Relaxed structures from a DFT study of an O vacancy near the interface of Al2O3 on As-terminated In0.5Ga0.5As(001)

They can include metastable forms and reference structures, such as a clean host or a free molecule. Learned potentials proposed many of the starting structures, and made any amorphous part.

A periodic cell (Al116As112Ga48H8In48O161), relaxed in HSE06:
493
Lattice="11.849 11.7451 0 -11.849 11.7451 0 -0.5169 -0.4714 31.2563" pbc="T T T"
As 4.172 4.723 0.163
As -10.896 12.467 0.22
As 0.942 12.474 0.237
As -3.889 13.861 0.179
As 4.155 16.472 0.201
As -3.724 7.73 0.288
As 7.948 13.805 0.257
As -3.707 19.474 0.263
As -1.206 4.797 0.382
H 5.264 5.764 0.364
As -1.2 16.566 0.383
H 5.258 17.499 0.406
As 0.654 6.471 0.458
As 0.665 18.231 0.491
As 3.477 9.35 0.634
As -8.367 9.35 0.618
As -2.233 9.682 0.646
As 9.62 9.681 0.65
In 5.808 8.706 1.534
In -0.038 2.732 1.556
In -6.05 8.718 1.555
Ga -9.17 11.466 1.609
Ga 2.671 11.467 1.615
In -0.042 14.496 1.561
In -6.101 14.684 1.63
Ga -3.308 11.75 1.724
In 5.729 14.677 1.669
Ga 8.536 11.729 1.758
Ga 2.63 5.703 1.86
Ga -2.832 5.901 1.865
In -0.136 8.575 1.866
Ga 2.63 17.454 1.904
Ga -2.831 17.653 1.867
In -0.137 20.337 1.886
As 4.135 13.042 3.017
As -7.7 13.053 3
As -4.459 4.381 3.12
As -1.755 13.124 3.108
As 10.102 13.111 3.116
As -4.459 16.13 3.111
As 4.197 7.173 3.155
As 7.259 10.144 3.206
As -4.578 10.162 3.203
As 4.2 18.927 3.186
As 1.438 4.096 3.273
As 1.403 10.102 3.291
As 1.43 15.839 3.297
As 1.413 21.858 3.303
As -1.685 7.258 3.505
As -1.694 19.011 3.514
In -6.176 11.646 4.636
In 5.669 11.634 4.64
Ga 8.703 14.541 4.595
Ga -3.152 14.551 4.595
In 5.718 5.698 4.675
Ga 2.816 8.605 4.672
In -0.253 11.583 4.653
In 11.601 11.588 4.67
Ga 2.861 14.437 4.688
Ga -8.981 14.451 4.671
In 5.728 17.44 4.694
Ga 2.816 20.361 4.695
In -0.107 5.613 4.762
Ga -3.176 8.718 4.768
Ga 8.659 8.721 4.775
In -0.119 17.364 4.773
As 4.148 10.114 6.141
As -10.411 13.007 6.124
As 1.439 12.979 6.128
As -4.51 13.066 6.095
As 7.336 13.057 6.091
As -1.792 4.197 6.162
As 4.192 4.183 6.165
As 1.472 7.14 6.172
As -4.527 7.174 6.169
As -7.699 10.134 6.151
As -1.778 10.144 6.208
As 10.056 10.149 6.211
As -1.802 15.946 6.171
As 4.198 15.91 6.172
As -4.555 18.927 6.165
As 1.466 18.884 6.184
In -0.153 2.738 7.605
Ga -3.137 5.696 7.634
Ga 2.811 5.664 7.622
In -0.155 8.613 7.624
In -6.098 8.661 7.625
In 5.728 8.655 7.647
Ga 2.782 11.525 7.649
Ga -9.076 11.563 7.643
Ga -3.151 11.612 7.618
Ga 8.68 11.609 7.627
In -6.071 14.485 7.648
In -0.151 14.47 7.59
Ga 2.813 17.393 7.619
Ga -3.164 17.458 7.621
In -0.171 20.364 7.62
In 5.78 14.461 7.66
As -4.489 4.21 9.118
As 1.424 4.223 9.088
As 4.156 7.135 9.095
As -1.755 7.152 9.113
As 1.444 10.048 9.137
As -10.435 10.085 9.11
As -4.486 10.12 9.086
As 7.34 10.12 9.107
As -7.687 13.027 9.117
As -1.745 13.025 9.081
As 4.179 12.976 9.125
As 10.084 13.031 9.081
As 1.435 15.932 9.08
As -4.505 15.985 9.116
As -1.787 18.909 9.103
As 4.184 18.869 9.053
Ga -3.101 14.502 10.529
In -0.204 17.38 10.529
Ga 2.821 20.321 10.505
In -0.177 5.657 10.595
In 5.711 5.676 10.595
Ga 2.801 8.544 10.616
Ga -3.125 8.649 10.57
Ga 8.704 8.655 10.585
In -0.158 11.548 10.565
In 5.759 11.517 10.649
In -6.069 11.561 10.578
Ga -9.061 14.516 10.568
Ga 2.807 14.468 10.561
Ga 8.739 14.476 10.571
In 5.734 17.412 10.573
In -0.196 23.306 10.572
As 1.448 18.828 11.933
As -4.531 7.166 12.007
As -7.633 10.004 11.97
As 1.436 13.025 12.033
As -10.461 13.076 12.008
As -4.462 13.074 12.01
As -4.542 18.911 12.038
As -1.76 4.158 12.066
As 4.145 4.201 12.109
As 1.425 7.078 12.108
As 4.219 9.956 12.091
As -1.734 10.097 12.054
As 10.076 10.108 12.087
As 7.38 13.029 12.079
As -1.735 15.884 12.051
As 4.186 15.897 12.06
Ga -9.014 11.542 13.285
Ga -3.198 5.646 13.42
Ga 2.825 11.498 13.413
Ga -3.179 17.38 13.388
In -0.062 20.345 13.394
In -0.169 8.59 13.542
Ga -3.058 11.662 13.477
In -6.028 14.504 13.545
Ga 2.752 17.362 13.451
In -0.178 2.728 13.616
Ga 2.747 5.596 13.642
In -6.072 8.6 13.579
Ga 8.724 11.595 13.603
In -0.118 14.463 13.602
In 5.797 14.462 13.6
In 5.772 8.509 13.701
As -10.392 10.207 14.778
As -7.691 12.933 14.803
As -1.673 18.738 14.751
As -1.885 7.082 14.877
As 1.441 10.14 14.908
As -4.425 10.22 14.883
As 4.211 12.855 14.911
As 4.045 18.831 14.919
As -4.484 16.051 15.05
As -4.558 4.35 15.059
As 7.389 10.09 15.114
As -1.681 13.005 15.117
As 1.487 15.935 15.071
As -1.751 1.294 15.175
As 1.374 4.129 15.211
As 4.095 7.025 15.189
Ga -2.558 20.566 16.027
Ga -8.953 8.849 16.245
Ga -3.082 8.719 16.313
In -6.172 11.513 16.377
Ga 2.818 14.26 16.421
Ga -3.216 2.87 16.509
In -0.388 5.675 16.491
Ga 2.753 8.734 16.465
Ga -9.154 14.048 16.453
Ga -3.053 14.602 16.464
In -0.156 17.452 16.463
In 5.529 11.347 16.649
In -11.923 11.478 16.551
In -0.098 11.459 16.643
In 5.536 17.441 16.582
In -6.327 17.088 16.674
As -5.272 7.954 17.515
As 0.829 19.69 17.473
As 0.627 7.863 17.555
As -7.164 9.574 17.842
H -3.389 12.041 17.763
H 8.399 12.02 17.792
As -9.764 12.126 17.841
As 2.053 12.399 17.787
As 7.272 13.032 17.825
As -4.485 13.087 17.775
As 4.592 15.252 17.797
As -1.255 9.417 17.933
As -7.432 14.993 17.853
As -1.111 21.16 17.869
As -1.698 16.146 18.121
As 4.176 9.723 18.209
As -1.958 4.459 18.258
As -5.105 17.979 18.827
H 1.129 19.417 18.929
H 0.938 7.588 19.01
Al 2.868 3.967 19.438
Al 5.8 8.361 19.391
Al 3.02 15.777 19.438
O 1.256 4.654 19.732
O -2.188 11.518 19.728
O 9.525 11.453 19.75
O 1.438 16.497 19.75
O -4.979 5.929 19.845
Al -0.097 15.513 19.834
Al -2.874 17.635 19.767
O -0.079 1.906 19.93
Al -0.276 3.687 19.861
Al -4.921 7.889 19.913
Al -3.237 5.719 20.003
O 6.755 9.725 20.035
Al -10.333 12.79 20.098
Al 1.621 12.84 20.11
O 0.048 13.738 20.054
O -4.895 9.676 20.151
Al -4.357 13.544 20.213
Al 7.441 13.461 20.245
O -2.256 19.162 20.207
O -7.289 12.153 20.288
O 4.513 12.247 20.311
O -3.081 7.499 20.405
Al -1.51 0.993 20.508
O 3.64 5.22 20.5
Al 8.245 10.605 20.512
Al -3.485 10.71 20.487
Al -1.414 12.819 20.493
O -2.666 14.102 20.484
O -2.748 2.305 20.552
Al -6.176 10.903 20.642
Al -7.363 13.801 20.604
O -9.194 14.249 20.643
O -5.742 14.584 20.633
O 3.849 16.976 20.562
Al 5.265 5.943 20.737
Al 5.551 10.959 20.703
Al 4.515 13.856 20.737
O 2.746 14.332 20.676
O 6.143 14.599 20.738
Al -6.357 5.807 20.914
Al 1.962 5.851 21.012
O 5.034 7.699 20.966
O -4.669 11.957 20.96
O -6.351 7.574 21.119
O 7.111 11.902 21.058
Al 2.172 17.664 21.056
O 1.212 11.635 21.287
O 2.418 7.521 21.386
O -10.73 11.676 21.357
O -3.147 16.768 21.373
O 2.696 19.341 21.423
O -0.705 15.75 21.518
O -0.752 3.803 21.599
O -3.111 4.966 21.634
O 0.466 18.223 21.617
Al -1.876 19.989 21.632
O 0.213 6.372 21.652
Al -2.024 8.272 21.658
O -0.332 8.935 21.849
O 9.099 9.822 21.854
O -2.721 9.903 21.861
Al -2.502 15.183 21.91
O -0.249 20.708 21.921
Al -2.542 3.31 22.035
Al -7.656 8.396 22.032
Al 3.81 8.495 22.04
O -7.07 10.112 22.021
O 4.629 10.158 22.047
O -5.645 17.029 22.182
O -1.386 0.705 22.285
Al 0.674 10.419 22.345
O -1.309 12.478 22.262
Al -5.705 15.199 22.347
O -5.599 5.172 22.439
Al 0.956 7.827 22.414
Al -11.193 10.453 22.448
O -7.462 14.507 22.388
Al 1.151 19.672 22.41
O 1.897 4.78 22.471
O -4.064 14.412 22.539
O 4.428 14.464 22.5
Al 6.188 15.114 22.498
O 2.017 16.556 22.492
Al 0.222 16.8 22.592
Al 2.667 3.216 22.652
Al 0.108 4.94 22.651
O 7.781 14.299 22.694
Al 2.718 14.981 22.713
Al -3.937 17.647 22.718
O -2.71 18.961 22.907
Al -3.915 5.928 22.95
O -2.585 7.212 22.996
O 1.99 9.382 22.956
O -9.873 9.472 23.066
Al 9.695 10.8 23.215
Al -2.092 10.887 23.191
Al -0.453 1.824 23.316
O 1.204 2.45 23.267
Al -0.429 13.624 23.296
O 1.241 14.218 23.284
Al 4.749 11.031 23.619
Al -7.026 11.083 23.567
O -1.729 14.799 23.572
O -1.761 2.983 23.69
O -7.709 7.786 23.731
O 3.985 7.775 23.711
O -5.939 12.623 23.682
O -0.406 10.745 23.805
O 5.868 12.515 23.807
Al -4.343 13.322 23.907
O -0.488 22.474 23.868
O 8.442 11.729 24.029
O -3.348 11.851 23.965
Al 7.47 13.202 24.039
O 1.111 7.394 24.135
O -8.279 12.338 24.096
O 3.509 12.32 24.14
O 1.286 19.101 24.1
O -4.754 7.097 24.247
O -5.759 15.091 24.197
O -3.5 16.64 24.201
O -0.454 5.179 24.342
O 6.095 14.939 24.339
O -0.381 16.973 24.273
O -4.863 18.645 24.34
O -3.537 4.879 24.41
O 6.072 10.003 24.372
O -5.69 10.142 24.368
Al -7.2 13.812 24.354
O 3.18 3.34 24.547
O 8.971 9.375 24.514
O -2.794 9.517 24.495
Al 4.624 13.736 24.457
Al -3.055 7.796 24.621
Al -9.228 8.631 24.576
Al 2.516 8.609 24.587
O 3.218 15.082 24.612
Al -3.117 19.39 24.595
Al -6.444 7.221 24.803
Al 5.262 7.221 24.777
O -8.049 10.039 24.843
Al -1.89 16.097 24.8
Al -1.912 4.264 24.913
O 3.707 10.019 24.867
Al -4.106 10.556 24.948
O -0.006 1.401 24.985
Al 7.664 10.41 24.952
O -0.041 13.193 24.982
Al -5.182 16.615 24.977
Al -5.177 4.663 25.121
Al 1.526 2.418 25.162
O 4.991 5.527 25.232
Al 1.527 14.183 25.188
Al 0.739 6.134 25.343
O 5.115 17.267 25.288
Al 0.839 17.872 25.303
Al -11.981 11.482 25.42
Al -0.136 11.505 25.375
Al -8.805 11.511 25.645
Al 2.994 11.504 25.69
O -3.942 13.525 25.703
Al 3.519 4.647 25.759
O 7.883 13.415 25.825
Al 3.596 16.391 25.809
O 2.404 5.947 25.927
O -10.471 10.783 25.931
O 1.335 10.782 25.941
O 2.489 17.687 25.944
O -2.27 18.705 25.919
O -2.303 7.084 25.973
Al -6.501 9.92 25.975
Al 5.27 9.876 26.001
O 0.977 3.701 26.21
O -6.898 13.847 26.184
O 0.992 15.479 26.219
O 5.25 8.124 26.308
O -6.493 8.157 26.312
O 2.185 8.475 26.336
O -9.379 13.097 26.251
O 2.432 13.098 26.293
O 4.92 13.762 26.281
O 2.271 20.232 26.325
O -1.542 11.838 26.444
O -1.978 15.271 26.36
O -2.008 3.455 26.47
O 10.331 11.829 26.506
Al -2.319 13.484 26.513
Al -2.348 1.68 26.638
O -4.703 10.309 26.581
O 7.066 10.252 26.592
Al -5.276 14.237 26.637
O -5.001 16 26.625
Al 6.542 14.105 26.768
O 6.818 15.864 26.763
O -7.406 11.189 26.855
O 4.393 11.157 26.881
O 0.313 18.503 26.88
O 0.25 6.739 26.952
Al -1.259 19.321 27.202
O -0.695 21.025 27.239
Al -1.299 7.619 27.27
O -0.722 9.308 27.285
Al 1.153 21.337 27.332
O 3.462 3.9 27.416
Al 1.113 9.603 27.36
Al 2.118 7.015 27.479
Al -8.333 13.833 27.482
Al 3.485 13.82 27.546
O 3.495 15.639 27.457
Al 2.16 18.774 27.465
Al 1.115 3.681 27.947
Al -6.63 7.666 28.04
Al 5.179 7.658 28.041
Al 10.629 10.839 27.994
Al -1.231 10.9 27.969
Al 1.116 15.449 27.956
O 3.811 6.57 28.24
Al 7.684 10.038 28.244
Al -2.153 15.522 28.21
O 3.846 18.315 28.248
Al -2.164 3.726 28.334
Al -4.156 10.078 28.254
O -2.472 13.747 28.281
O -4.944 13.868 28.308
Al -5.089 16.674 28.254
O -2.489 1.953 28.403
Al -5.093 4.878 28.353
O -5.257 6.614 28.423
O 6.582 6.654 28.409
O -3.471 8.519 28.417
O 8.429 8.498 28.356
O -11.377 11.146 28.372
O 0.455 11.19 28.368
O 6.885 13.787 28.433
O 1.851 2.155 28.595
O -0.494 4.138 28.65
Al 4.74 11.25 28.644
Al -7.087 11.289 28.614
O 1.845 13.921 28.625
O -0.498 15.896 28.636
O 1.679 5.327 28.678
O 1.755 8.488 28.67
O 9.041 11.135 28.707
O -2.802 11.186 28.697
O -3.385 16.716 28.694
O 1.685 17.08 28.696
O 1.792 20.236 28.653
O -3.391 4.938 28.77
O -1.539 6.802 28.846
O -7.122 9.209 28.768
O 4.689 9.2 28.775
O -7.381 13.148 28.848
O -1.493 18.539 28.805
Al 3.615 4.925 28.934
O 4.44 13.113 28.909
O 6.54 11.192 29.003
O -5.297 11.255 28.972
Al 3.616 16.679 28.971
Al -3.429 6.899 29.109
Al -3.859 12.638 29.112
O -6.419 15.909 29.122
Al -3.396 18.641 29.077
O -8.847 11.087 29.174
O 2.966 11.072 29.189
Al 7.981 12.563 29.21
O 5.423 15.873 29.214
Al -0.089 5.775 29.281
Al -10.285 12.236 29.329
Al -0.082 17.511 29.326
Al 1.548 12.246 29.354
Al -8.763 9.322 29.568
Al 3.048 9.311 29.585
Al -6.154 14.173 29.605
Al 5.657 14.13 29.7
H -2.352 9.419 30.467
H -2.338 21.178 30.476
